Relaxed surfaces of Zr4NbB8CdTlHg (P31m)

Miller indices refer to the conventional cell with roughly a = 5.5 Å, c = 24.6 Å. A slab's termination, or an adsorbate's site, needn't be the most stable one. Unless it was free, the lattice is the bulk crystal's, which may come from another functional.

A (20-21) slab (120 B, 15 Cd, 15 Hg, 15 Nb, 15 Tl and 60 Zr atoms), relaxed in r2SCAN with the first 95 atoms held:
240
Lattice="5.5021 0 0 2.7511 49.7101 0 0 0 27.8756" pbc="T T F"
Cd 2.751 9.085 11.678
B 3.668 26.092 11.72
B 5.502 26.09 11.72
Nb 4.576 42.267 11.697
B 2.751 43.799 11.829
B 6.418 43.793 11.826
Zr 1.834 27.857 11.889
Hg 2.751 11.95 11.954
Zr 4.585 45.561 11.998
B 3.668 29.631 12.06
B 5.502 29.626 12.06
Tl 2.751 14.956 12.243
Zr 1.839 31.322 12.231
B 2.751 47.331 12.169
B 6.419 47.332 12.169
Zr 4.585 49.101 12.34
B 3.668 1.161 12.51
B 5.502 1.158 12.51
Nb 4.603 17.337 12.472
Tl 5.502 33.888 12.47
B 2.751 18.855 12.619
B 6.422 18.862 12.619
Zr 1.834 2.926 12.68
Zr 4.584 20.629 12.789
Hg 5.502 36.859 12.757
B 3.668 4.7 12.852
B 5.502 4.695 12.851
Zr 1.839 6.392 13.006
B 2.751 22.4 12.96
B 6.419 22.401 12.96
Cd 5.502 39.72 13.032
Zr 4.585 24.17 13.13
Nb 7.327 42.118 13.247
Tl 5.502 8.957 13.261
B 2.751 25.937 13.301
B 6.419 25.94 13.301
B 3.667 43.641 13.412
B 5.502 43.647 13.41
Hg 5.502 11.927 13.547
Zr 4.585 27.705 13.471
B 2.751 29.469 13.641
B 6.419 29.479 13.642
Zr 7.337 45.408 13.58
Cd 5.502 14.789 13.823
Zr 4.576 31.17 13.804
B 3.668 47.18 13.751
B 5.502 47.179 13.75
Zr 7.336 48.949 13.921
Cd 2.751 33.712 14.049
B 0.917 1.009 14.091
B 2.751 1.006 14.091
Nb 1.825 17.184 14.069
B 3.667 18.71 14.198
B 5.502 18.716 14.201
Zr 4.585 2.773 14.261
Hg 2.751 36.577 14.325
B 0.917 4.547 14.431
B 2.751 4.543 14.432
Zr 1.834 20.477 14.37
B 3.668 22.249 14.541
B 5.502 22.247 14.541
Zr 4.59 6.238 14.603
Tl 2.751 39.583 14.615
Zr 1.834 24.018 14.711
Tl 2.751 8.805 14.842
Nb 4.603 41.964 14.844
B 3.668 25.788 14.882
B 5.502 25.785 14.882
B 2.751 43.482 14.99
B 6.422 43.489 14.991
Hg 2.751 11.775 15.128
Zr 1.834 27.552 15.052
B 3.668 29.326 15.223
B 5.502 29.322 15.222
Zr 4.584 45.256 15.161
B 2.751 47.026 15.331
B 6.419 47.028 15.332
Cd 2.751 14.637 15.404
Zr 1.839 31.019 15.378
Zr 4.585 48.797 15.502
Nb 4.576 17.034 15.619
Tl 5.502 33.583 15.633
B 3.668 0.856 15.672
B 5.502 0.854 15.672
Zr 1.834 2.621 15.842
B 2.751 18.564 15.782
B 6.418 18.557 15.784
Hg 5.502 36.554 15.919
B 3.667 4.395 16.013
B 5.502 4.386 16.012
Zr 4.585 20.325 15.952
B 2.751 22.095 16.122
B 6.419 22.097 16.122
Zr 1.825 6.087 16.176
Cd 5.502 39.415 16.194
Tl 5.759 15.466 7.741
Hg 2.699 37.427 7.793
Nb 1.86 17.932 7.865
B 3.673 19.302 7.963
B 5.511 19.289 7.974
Zr 1.833 21.138 8.029
B 3.72 22.847 8.318
B 5.447 22.848 8.318
Zr 1.834 24.627 8.333
Cd 2.856 40.256 8.372
Hg 2.716 12.353 8.665
B 3.725 26.374 8.655
B 5.442 26.37 8.655
Zr 1.831 28.093 8.679
Nb 4.566 42.672 8.656
B 6.417 44.032 8.747
B 2.751 44.053 8.752
Zr 4.586 45.893 8.813
B 3.693 29.886 8.946
Zr 1.808 31.324 8.877
Cd 2.95 15.27 9.022
B 5.47 29.872 8.952
Cd 5.551 34.108 9.144
B 2.694 47.61 9.105
B 6.473 47.613 9.107
Zr 4.582 49.406 9.122
Nb 4.571 17.715 9.322
Hg 5.47 36.989 9.262
B 3.727 1.443 9.446
B 5.444 1.443 9.444
Zr 1.83 3.174 9.475
B 2.746 19.264 9.508
B 6.422 19.257 9.505
Zr 4.586 20.958 9.597
B 3.693 4.969 9.746
B 5.471 4.973 9.746
Zr 1.832 6.424 9.698
Tl 5.566 40.004 9.749
B 2.736 22.733 9.787
B 6.434 22.734 9.787
Tl 5.528 9.218 9.939
Hg 5.493 12.202 10.04
Zr 4.585 24.474 9.951
B 2.736 26.218 10.118
B 6.433 26.219 10.119
Nb 7.355 42.452 10.096
Zr 4.582 27.999 10.284
B 3.672 44.015 10.292
B 5.498 43.999 10.288
Zr 7.335 45.715 10.377
B 2.741 29.727 10.463
B 6.43 29.731 10.471
Zr 4.604 31.445 10.546
Tl 2.755 33.982 10.493
B 3.684 47.502 10.571
B 5.486 47.502 10.571
Cd 5.524 15.033 10.746
Zr 7.335 49.248 10.735
B 0.931 1.288 10.909
B 2.736 1.287 10.908
Nb 1.822 17.513 10.869
Hg 2.695 36.939 11.012
Zr 4.584 3.074 11.069
B 3.66 19.036 11.059
B 5.508 19.039 11.057
Zr 1.835 20.804 11.229
B 0.926 4.806 11.262
B 2.739 4.798 11.258
Zr 4.581 6.525 11.371
B 3.665 22.563 11.387
B 5.505 22.562 11.388
Cd 2.779 39.806 11.464
Zr 1.834 24.324 11.554
Zr 4.585 23.852 16.287
Cd 5.525 8.648 16.513
B 2.755 25.61 16.455
B 6.416 25.612 16.455
Nb 7.332 41.834 16.456
B 3.67 43.411 16.544
B 5.497 43.407 16.548
Zr 4.585 27.374 16.623
B 2.754 29.149 16.818
B 6.42 29.152 16.817
Zr 7.335 45.097 16.783
B 3.683 46.886 16.932
B 5.486 46.887 16.932
Hg 5.431 11.473 16.958
Zr 4.585 30.824 17.04
Tl 5.574 14.45 17.119
Zr 7.336 48.627 17.103
Nb 1.855 16.901 17.234
B 0.932 0.667 17.264
B 2.737 0.666 17.266
B 3.668 18.478 17.333
B 5.499 18.459 17.335
Tl 2.723 33.403 17.325
Zr 4.586 2.443 17.447
B 0.931 4.185 17.596
B 2.74 4.177 17.595
Zr 1.83 20.161 17.57
B 3.682 21.946 17.723
B 5.487 21.946 17.721
Cd 2.794 39.263 17.742
Zr 4.581 5.863 17.812
Hg 2.711 36.395 17.834
Zr 1.834 23.684 17.888
Nb 4.567 41.777 17.876
B 3.682 25.423 18.053
B 5.488 25.422 18.053
B 6.412 43.134 18.072
B 2.754 43.152 18.067
Zr 1.836 27.19 18.234
Tl 2.921 8.472 18.289
B 3.681 28.918 18.407
B 5.491 28.907 18.403
Zr 4.585 44.981 18.357
B 2.694 46.713 18.392
B 6.471 46.714 18.395
Cd 2.855 14.315 18.502
Hg 2.646 11.468 18.612
Zr 1.826 30.579 18.636
B 3.727 0.536 18.732
B 5.445 0.535 18.734
Nb 4.556 16.837 18.671
Zr 4.582 48.478 18.718
B 2.746 18.218 18.85
B 6.414 18.189 18.855
Zr 1.829 2.228 19.032
B 3.704 4.027 19.108
B 5.475 4.035 19.111
Zr 4.583 20.036 19.143
B 2.695 21.773 19.184
B 6.471 21.773 19.184
Cd 5.68 33.049 19.185
Hg 5.437 35.929 19.152
Zr 1.854 5.42 19.486
Zr 4.585 23.525 19.51
B 2.697 25.289 19.527
B 6.473 25.288 19.525
Tl 5.778 8.108 19.632
Zr 4.584 26.957 19.836
B 6.45 28.748 19.913
B 2.721 28.763 19.923
Zr 4.608 30.156 20.294
Tl 3.031 32.852 20.44

A (20-23) slab (120 B, 15 Cd, 15 Hg, 15 Nb, 15 Tl and 60 Zr atoms), relaxed in r2SCAN with the first 157 atoms held:
240
Lattice="5.5021 0 0 2.7511 51.5047 0 0 0 31.072" pbc="T T F"
B 3.667 43.297 11.737
B 5.502 43.302 11.742
Zr 4.585 26.739 11.917
B 3.668 21.18 11.964
B 5.502 21.178 11.963
Hg 5.502 10.336 12.138
Nb 4.603 15.852 12.078
Cd 5.502 32.978 12.066
Cd 2.751 39.071 12.173
Zr 7.337 45.002 12.232
B 2.751 50.565 12.187
B 6.419 50.568 12.188
B 2.751 28.447 12.41
B 6.42 28.451 12.412
B 2.751 17.317 12.501
B 6.422 17.323 12.503
Zr 1.834 22.887 12.457
Zr 1.834 0.767 12.68
B 3.668 46.712 12.727
B 5.502 46.71 12.726
Tl 2.751 7.028 12.835
Nb 4.576 41.388 12.826
Cd 5.502 13.098 12.936
B 5.502 24.593 12.95
Zr 4.59 30.086 12.875
Hg 5.502 35.743 12.865
Zr 4.584 19.029 12.996
B 3.668 24.595 12.95
B 3.667 2.479 13.174
B 5.502 2.47 13.172
Zr 7.336 48.419 13.22
B 2.751 42.861 13.268
B 6.418 42.854 13.268
Zr 1.834 26.299 13.442
B 2.751 20.738 13.489
B 6.419 20.739 13.49
Zr 1.825 4.111 13.646
Nb 1.825 15.407 13.619
Tl 2.751 32.56 13.598
Hg 2.751 9.895 13.664
Tl 5.502 38.644 13.703
B 3.668 50.127 13.713
B 5.502 50.125 13.713
Zr 4.585 44.561 13.759
B 3.668 28.011 13.937
B 5.502 28.006 13.936
B 3.667 16.883 14.026
B 5.502 16.888 14.031
Zr 4.585 22.446 13.983
Zr 4.585 0.326 14.206
B 2.751 46.269 14.252
B 6.419 46.271 14.253
Cd 5.502 6.564 14.355
Zr 1.839 29.641 14.416
Hg 2.751 35.427 14.427
Nb 7.354 40.943 14.367
Cd 2.751 12.657 14.461
Zr 1.834 18.588 14.521
B 2.751 24.152 14.476
B 6.419 24.154 14.476
B 0.917 2.038 14.701
B 2.751 2.033 14.699
Zr 4.585 47.978 14.746
B 3.671 42.414 14.792
B 5.502 42.408 14.79
B 3.668 20.298 15.016
B 5.502 20.297 15.015
Zr 4.585 25.858 14.968
Nb 4.576 14.974 15.115
Tl 5.502 32.119 15.124
Zr 4.59 3.673 15.164
Hg 5.502 9.33 15.153
Cd 2.751 38.189 15.224
B 2.751 49.684 15.239
B 6.419 49.686 15.239
Zr 7.336 44.12 15.285
Zr 1.834 22.005 15.509
B 2.751 27.561 15.461
B 6.419 27.57 15.463
B 0.915 16.441 15.557
B 2.751 16.447 15.556
Zr 4.585 51.39 15.731
B 3.668 45.83 15.779
B 5.502 45.829 15.778
Tl 2.751 6.147 15.887
Zr 4.576 29.202 15.935
Nb 4.576 40.498 15.908
Tl 5.502 12.231 15.992
Zr 4.585 18.147 16.048
B 3.668 23.713 16.002
B 5.502 23.711 16.002
Hg 5.502 34.986 15.953
B 3.668 1.597 16.226
B 5.502 1.593 16.225
B 2.751 41.979 16.319
B 6.418 41.974 16.315
Zr 7.336 47.537 16.272
B 2.751 19.856 16.541
B 6.419 19.857 16.542
Zr 1.834 25.417 16.495
Cd 2.751 31.655 16.643
Zr 1.839 3.227 16.705
Hg 2.751 9.014 16.715
Nb 1.852 14.529 16.656
Cd 5.502 37.748 16.75
Zr 4.585 43.679 16.81
B 3.668 49.245 16.765
B 5.502 49.243 16.765
Zr 4.585 21.564 17.035
B 3.668 27.129 16.99
B 5.502 27.125 16.988
B 3.671 16.001 17.081
B 5.502 15.994 17.079
B 2.751 45.388 17.304
B 6.419 45.389 17.304
Zr 7.336 50.949 17.257
Tl 5.502 5.706 17.413
Hg 2.751 34.421 17.442
Nb 7.327 40.065 17.404
Cd 2.751 11.775 17.513
B 2.751 23.27 17.528
B 6.419 23.273 17.528
Zr 1.839 28.764 17.453
Zr 1.833 17.706 17.573
B 2.751 1.147 17.749
B 0.916 1.156 17.752
B 3.667 41.532 17.846
B 5.502 41.538 17.845
Zr 4.585 47.096 17.798
Zr 4.585 24.976 18.02
B 3.668 19.416 18.067
B 5.502 19.415 18.067
Zr 4.576 2.789 18.224
Hg 5.502 8.573 18.241
Nb 4.576 14.084 18.196
Tl 5.502 31.238 18.176
Tl 2.751 37.322 18.281
Zr 7.337 43.238 18.337
B 2.751 48.802 18.291
B 6.419 48.805 18.291
B 2.751 26.684 18.514
B 6.42 26.688 18.514
B 0.915 15.56 18.604
B 2.751 15.566 18.608
Zr 1.834 21.124 18.561
B 3.668 44.948 18.83
B 5.502 44.947 18.83
Zr 4.585 50.508 18.784
Cd 2.751 5.242 18.932
Cd 5.502 11.335 19.039
Zr 4.59 28.318 18.994
Zr 4.585 17.266 19.099
B 3.668 22.832 19.054
B 5.502 22.829 19.053
B 3.668 0.715 19.278
B 5.502 0.711 19.277
Zr 7.336 46.656 19.324
Hg 2.582 11.768 7.562
Nb 1.864 17.264 7.705
B 3.663 18.589 7.998
B 5.497 18.579 7.999
Cd 2.937 14.488 8.406
Zr 1.836 20.428 8.41
B 3.717 22.042 9.003
B 5.451 22.038 9.002
Hg 5.394 11.255 9.083
Nb 4.591 16.81 9.09
Zr 1.835 23.795 9.355
B 2.754 18.306 9.521
B 6.422 18.311 9.511
Hg 5.432 36.786 9.713
Cd 5.598 14.06 9.779
Zr 4.587 19.946 9.91
Nb 4.614 42.304 9.941
B 3.728 25.459 10.001
B 5.441 25.457 10.001
Zr 1.832 27.163 10.348
B 2.737 43.621 10.254
B 6.418 43.635 10.258
B 2.736 21.655 10.429
B 6.434 21.655 10.428
Hg 2.728 10.463 10.491
Nb 1.814 16.337 10.527
Tl 2.678 33.5 10.465
Cd 5.62 39.511 10.66
Zr 4.583 45.479 10.705
Zr 4.585 23.338 10.907
B 3.666 17.787 11.002
B 5.51 17.798 11.011
B 3.702 28.874 10.956
B 5.464 28.866 10.961
Hg 2.705 36.411 11.13
Zr 1.82 30.336 11.152
Nb 7.334 41.837 11.343
B 2.689 47.099 11.309
B 6.481 47.102 11.311
Tl 2.769 13.529 11.404
B 2.736 25.027 11.402
B 6.434 25.028 11.402
Zr 1.835 19.497 11.491
Zr 4.583 48.923 11.649
Zr 1.837 24.506 19.534
Nb 1.831 13.727 19.633
B 2.735 18.972 19.61
B 6.434 18.971 19.611
B 3.733 48.397 19.702
B 5.435 48.398 19.701
Zr 1.853 2.315 19.768
Tl 2.766 30.801 19.796
Hg 2.825 7.931 19.935
B 3.675 15.066 20.048
B 5.493 15.074 20.037
B 3.673 26.216 20.049
B 5.501 26.209 20.044
Zr 4.586 20.655 20.099
Zr 7.337 50.017 20.304
Tl 2.755 10.894 20.547
B 2.74 22.336 20.585
B 6.435 22.335 20.584
Zr 1.814 27.779 20.557
B 0.954 0.28 20.727
B 2.715 0.291 20.732
Tl 5.25 4.628 20.679
Zr 1.838 16.822 20.655
B 3.721 18.529 21.009
B 5.443 18.528 21.007
Zr 4.592 24.035 21.097
Zr 4.611 1.583 21.322
Cd 5.577 30.199 21.359
B 2.755 25.688 21.558
B 6.438 25.689 21.563
Zr 1.835 20.199 21.664
B 3.723 21.927 22.009
B 5.451 21.922 22.008
Zr 4.617 27.311 22.089
Zr 1.837 23.513 22.619
Tl 2.821 29.717 22.812
B 3.71 25.287 23.036
B 5.485 25.295 23.03
Zr 1.874 26.596 23.604

A (10-12) slab (72 B, 9 Cd, 9 Hg, 9 Nb, 9 Tl and 36 Zr atoms), relaxed in r2SCAN with the first 96 atoms held:
144
Lattice="5.5021 0 0 0 26.5126 0 0 0 32.2765" pbc="T T F"
Hg 0 9.469 11.947
Zr 4.585 22.516 11.866
Zr 1.834 18.626 12.07
B 0 1.543 12.298
B 3.667 1.551 12.301
Tl 2.751 6.113 12.356
Nb 4.603 14.969 12.363
B 0.917 24.175 12.505
B 2.751 24.173 12.504
B 0 20.286 12.709
B 3.668 20.287 12.709
Zr 1.825 3.137 12.912
B 0.92 16.398 12.914
B 2.751 16.392 12.911
Cd 0 12.151 12.98
Zr 4.585 25.83 13.143
Zr 1.834 21.945 13.348
Hg 2.751 8.898 13.429
Zr 4.584 18.055 13.552
B 0.917 0.98 13.784
B 2.751 0.976 13.781
Cd 0 5.52 13.829
Nb 1.825 14.392 13.86
B 0 23.602 13.986
B 3.668 23.604 13.987
B 0.917 19.716 14.192
B 2.751 19.715 14.191
Zr 4.59 2.569 14.386
B 0 15.833 14.398
B 3.667 15.828 14.393
Cd 2.751 11.58 14.462
Zr 1.834 25.259 14.624
Zr 4.585 21.374 14.83
Hg 0 8.206 14.864
Zr 1.834 17.484 15.033
B 0 0.405 15.264
B 3.668 0.41 15.265
Tl 2.751 4.971 15.32
Nb 4.576 13.833 15.313
B 0.917 23.033 15.469
B 2.751 23.031 15.468
B 0 19.144 15.673
B 3.668 19.145 15.674
Zr 1.839 1.992 15.883
Tl 0 11.024 15.95
B 0.915 15.255 15.88
B 2.751 15.262 15.88
Zr 4.585 24.688 16.107
Zr 1.834 20.803 16.313
Hg 2.751 7.756 16.393
Zr 4.585 16.913 16.517
B 2.751 26.342 16.744
B 0.916 26.351 16.747
Tl 0 4.4 16.802
Nb 1.852 13.256 16.81
B 0 22.46 16.951
B 3.668 22.463 16.952
B 0.917 18.574 17.156
B 2.751 18.573 17.155
Zr 4.576 1.424 17.358
Cd 2.751 10.439 17.426
B 0 14.679 17.358
B 3.671 14.685 17.36
Zr 1.834 24.117 17.589
Zr 4.585 20.232 17.795
Hg 0 7.185 17.875
Zr 1.833 16.342 17.998
B 0 25.776 18.228
B 3.668 25.78 18.23
Cd 2.751 3.807 18.276
Nb 4.576 12.68 18.306
B 0.917 21.892 18.434
B 2.751 21.889 18.433
B 0 18.002 18.638
B 3.668 18.003 18.638
Zr 1.839 0.856 18.833
B 0.915 14.115 18.84
B 2.751 14.12 18.844
Cd 0 9.868 18.909
Zr 4.585 23.546 19.071
Hg 2.751 6.493 19.311
Zr 1.834 19.662 19.277
Zr 4.585 15.772 19.48
B 0.917 25.209 19.711
B 2.751 25.205 19.71
Tl 0 3.258 19.767
Nb 1.825 12.12 19.759
B 0 21.318 19.915
B 3.668 21.321 19.916
B 0.917 17.432 20.12
B 2.751 17.431 20.12
Zr 4.59 0.279 20.33
B 0 13.549 20.327
B 3.667 13.543 20.327
Tl 2.751 9.311 20.396
Zr 1.834 22.975 20.553
Hg 2.554 11.291 7.509
Nb 1.865 16.75 8.119
B 3.664 18.045 8.527
B 5.496 18.034 8.528
Cd 2.934 13.923 8.586
Hg 5.371 10.645 8.98
Zr 1.836 19.844 9.102
Nb 4.59 16.177 9.463
B 3.719 21.401 9.84
B 5.449 21.397 9.838
Cd 0.092 13.378 9.922
B 0.918 17.634 10.007
B 2.755 17.627 10.018
Hg 2.714 9.735 10.32
Zr 1.835 23.12 10.348
Zr 4.587 19.231 10.553
Nb 1.814 15.581 10.858
B 3.731 24.708 11.135
B 5.438 24.707 11.134
B 0.932 20.891 11.222
B 2.735 20.89 11.223
Tl 2.769 12.71 11.494
B 0.006 16.995 11.463
B 3.666 16.985 11.453
Zr 1.833 26.446 11.619
Zr 4.586 19.072 20.766
Zr 1.839 15.193 21.004
B 3.673 24.613 21.203
B 5.5 24.607 21.198
Tl 2.76 2.69 21.339
B 0.933 20.701 21.398
B 2.739 20.702 21.398
B 3.722 16.879 21.49
B 5.442 16.879 21.487
Zr 1.814 26.127 21.841
Zr 4.592 22.35 22.059
Zr 1.835 18.475 22.283
B 0.934 23.96 22.67
B 2.755 23.959 22.664
B 3.723 20.17 22.782
B 5.451 20.165 22.78
Cd 0.071 1.955 22.851
Zr 4.616 25.528 23.331
Zr 1.837 21.698 23.528
B 3.709 23.429 24.1
B 5.484 23.438 24.096
Tl 2.819 1.351 24.259
Zr 1.874 24.685 24.779

A (20-23) slab (120 B, 15 Cd, 15 Hg, 15 Nb, 15 Tl and 60 Zr atoms), relaxed in r2SCAN with the first 88 atoms held:
240
Lattice="5.5021 0 0 2.7511 51.5047 0 0 0 26.2685" pbc="T T F"
Hg 2.751 11.659 11.044
B 0.917 0.386 11.094
B 2.751 0.383 11.093
Cd 5.502 40.393 11.079
Zr 4.585 46.324 11.138
B 3.668 29.774 11.318
B 5.502 29.77 11.316
B 3.671 18.646 11.409
B 5.502 18.639 11.407
Zr 4.585 24.21 11.363
Zr 4.585 2.089 11.586
B 2.751 48.033 11.632
B 6.419 48.034 11.633
Tl 5.502 8.351 11.741
Nb 7.327 42.71 11.732
Cd 2.751 14.42 11.842
Zr 1.839 31.409 11.781
Hg 2.751 37.066 11.771
Zr 1.833 20.351 11.902
B 2.751 25.915 11.856
B 6.419 25.918 11.857
B 0.916 3.801 12.08
B 2.751 3.792 12.078
Zr 4.585 49.741 12.126
B 3.667 44.177 12.175
B 5.502 44.183 12.174
Zr 4.585 27.621 12.348
B 3.668 22.061 12.396
B 5.502 22.06 12.395
Nb 4.576 16.729 12.525
Tl 5.502 33.883 12.504
Zr 4.576 5.434 12.552
Hg 5.502 11.218 12.57
Tl 2.751 39.967 12.609
B 2.751 51.447 12.619
B 6.419 51.45 12.62
Zr 7.337 45.883 12.665
B 2.751 29.329 12.842
B 6.42 29.333 12.843
B 2.751 18.211 12.937
B 6.418 18.206 12.932
Zr 1.834 23.769 12.889
Zr 1.834 1.648 13.112
B 3.668 47.593 13.159
B 5.502 47.592 13.158
Cd 2.751 7.887 13.261
Zr 4.59 30.963 13.323
Hg 5.502 36.75 13.333
Nb 4.603 42.265 13.273
Cd 5.502 13.98 13.368
Zr 4.585 19.911 13.427
B 3.668 25.477 13.383
B 5.502 25.474 13.382
B 3.668 3.36 13.607
B 5.502 3.356 13.605
B 2.751 43.73 13.696
B 6.422 43.737 13.698
Zr 7.336 49.301 13.652
B 2.751 21.619 13.921
B 6.419 21.621 13.922
Zr 1.834 27.18 13.875
Nb 1.825 16.297 14.021
Tl 2.751 33.442 14.03
Zr 1.839 4.995 14.07
Hg 2.751 10.652 14.06
Cd 5.502 39.512 14.131
B 3.668 51.009 14.145
B 5.502 51.006 14.145
Zr 4.584 45.443 14.191
Zr 4.585 23.328 14.415
B 3.667 28.892 14.369
B 5.502 28.883 14.367
B 3.667 17.763 14.463
B 5.502 17.77 14.463
Zr 4.585 1.207 14.637
B 2.751 47.151 14.684
B 6.419 47.152 14.685
Tl 5.502 7.469 14.793
Zr 1.825 30.525 14.841
Nb 7.327 41.82 14.814
Tl 2.751 13.553 14.898
B 2.751 25.034 14.908
B 6.419 25.036 14.908
Hg 2.751 36.309 14.859
Zr 1.834 19.47 14.954
B 0.917 2.92 15.132
B 2.751 2.915 15.131
Zr 4.585 48.86 15.178
B 5.392 5.082 7.649
Zr 7.336 51.12 7.624
B 3.774 5.098 7.658
Zr 1.798 6.392 7.7
Tl 2.789 35.289 7.7
Zr 1.838 28.957 7.846
B 2.651 45.555 7.807
B 6.528 45.554 7.807
Hg 2.725 12.564 7.863
B 6.549 23.409 8.049
B 0.961 1.143 8.117
B 2.709 1.142 8.114
B 2.615 23.403 8.051
Tl 5.67 41.341 8.141
Zr 4.59 47.234 8.082
Nb 1.864 18.072 8.15
Zr 4.584 25.142 8.314
B 3.69 30.537 8.299
B 5.484 30.544 8.308
Zr 4.58 2.905 8.44
Cd 5.529 9.173 8.445
B 3.662 19.435 8.431
B 5.491 19.417 8.43
Hg 2.61 38.183 8.441
Zr 1.851 32.077 8.525
B 2.717 49.014 8.652
B 6.456 49.013 8.654
Cd 2.912 15.293 8.807
Zr 1.833 21.22 8.791
Nb 7.367 43.685 8.769
B 2.718 26.862 8.873
B 6.453 26.864 8.876
B 0.913 4.627 9.005
B 2.758 4.626 8.994
B 3.703 45.038 9.039
Hg 5.49 11.96 9.142
B 5.49 45.035 9.054
Zr 4.586 50.585 9.076
Tl 5.525 34.755 9.155
B 3.692 22.962 9.281
B 5.475 22.96 9.279
Zr 4.588 28.479 9.284
Zr 4.607 6.355 9.474
Nb 4.568 17.651 9.508
Cd 2.881 40.853 9.482
B 3.676 0.803 9.581
B 5.495 0.803 9.58
Zr 7.338 46.857 9.621
Tl 2.693 8.816 9.807
B 2.74 30.17 9.791
B 6.433 30.181 9.797
B 6.412 19.135 9.938
Zr 1.835 24.725 9.85
Hg 5.402 37.676 9.937
Zr 1.834 2.499 10.011
B 2.754 19.141 9.951
Tl 5.586 14.838 10.138
B 3.671 48.475 10.094
B 5.501 48.476 10.095
Zr 4.582 31.822 10.151
Nb 4.559 43.186 10.24
Zr 4.586 20.798 10.322
B 3.671 26.354 10.322
B 5.5 26.353 10.321
B 3.679 4.227 10.519
B 5.499 4.222 10.521
Zr 7.337 50.183 10.633
B 2.741 44.657 10.679
B 6.419 44.651 10.668
Cd 2.73 34.288 10.809
B 2.741 22.511 10.858
B 6.428 22.511 10.859
Zr 1.835 28.066 10.853
Zr 1.852 5.848 10.962
Nb 1.834 17.167 10.956
B 3.665 43.32 15.211
B 5.512 43.334 15.213
Zr 4.585 26.721 15.372
Nb 4.599 15.832 15.546
B 3.673 21.197 15.46
B 5.496 21.197 15.461
Zr 4.575 4.529 15.643
Cd 2.772 39.089 15.613
Cd 5.481 32.914 15.668
Zr 7.339 45.003 15.683
B 2.743 50.547 15.68
B 6.427 50.547 15.679
Hg 5.486 10.207 15.788
B 2.745 28.409 15.885
B 6.425 28.414 15.888
B 2.751 17.343 15.966
B 6.418 17.354 15.97
Zr 1.833 22.905 16.002
Zr 1.835 0.742 16.193
B 3.675 46.706 16.222
B 5.497 46.705 16.222
Nb 4.602 41.47 16.31
Cd 5.574 12.952 16.388
Zr 4.582 18.995 16.445
B 3.672 24.592 16.414
B 5.496 24.591 16.414
Zr 4.582 29.986 16.449
B 3.673 2.427 16.64
B 5.502 2.425 16.636
Tl 2.713 6.98 16.591
Hg 5.268 35.755 16.604
B 2.76 42.911 16.708
B 6.418 42.92 16.714
Zr 7.337 48.324 16.691
Zr 1.832 26.274 16.895
B 2.723 20.734 17.021
B 6.444 20.735 17.023
Nb 1.823 15.464 17.087
Zr 1.844 4.035 17.173
Zr 4.586 44.572 17.271
B 3.696 50.077 17.256
B 5.474 50.078 17.256
B 3.682 16.907 17.439
B 5.481 16.905 17.438
B 3.698 27.892 17.36
B 5.477 27.894 17.363
Tl 2.904 32.415 17.408
Zr 4.584 22.498 17.55
Hg 2.71 9.841 17.578
Zr 4.584 0.288 17.735
Nb 7.336 41.016 17.739
B 2.713 46.188 17.67
B 6.46 46.186 17.67
B 2.716 24.235 17.897
B 6.452 24.233 17.895
Cd 5.44 6.311 18.025
Cd 2.635 12.678 17.967
Zr 1.831 18.565 17.977
Zr 1.847 29.295 17.962
B 0.949 2.012 18.107
B 2.72 2.016 18.117
Nb 4.569 14.973 18.146
Hg 2.381 35.27 18.08
Cd 7.198 38.072 18.14
B 3.659 42.458 18.17
B 5.508 42.463 18.175
Zr 4.585 47.914 18.226
B 3.8 20.313 18.263
B 5.366 20.312 18.265
Zr 4.586 25.728 18.384
B 6.551 49.632 18.493
B 8.122 49.632 18.493
Tl 5.753 31.82 18.644
Zr 4.604 3.321 18.688
Zr 7.336 44.043 18.679
Hg 5.447 9.073 18.832
Tl 4.48 39.743 18.845
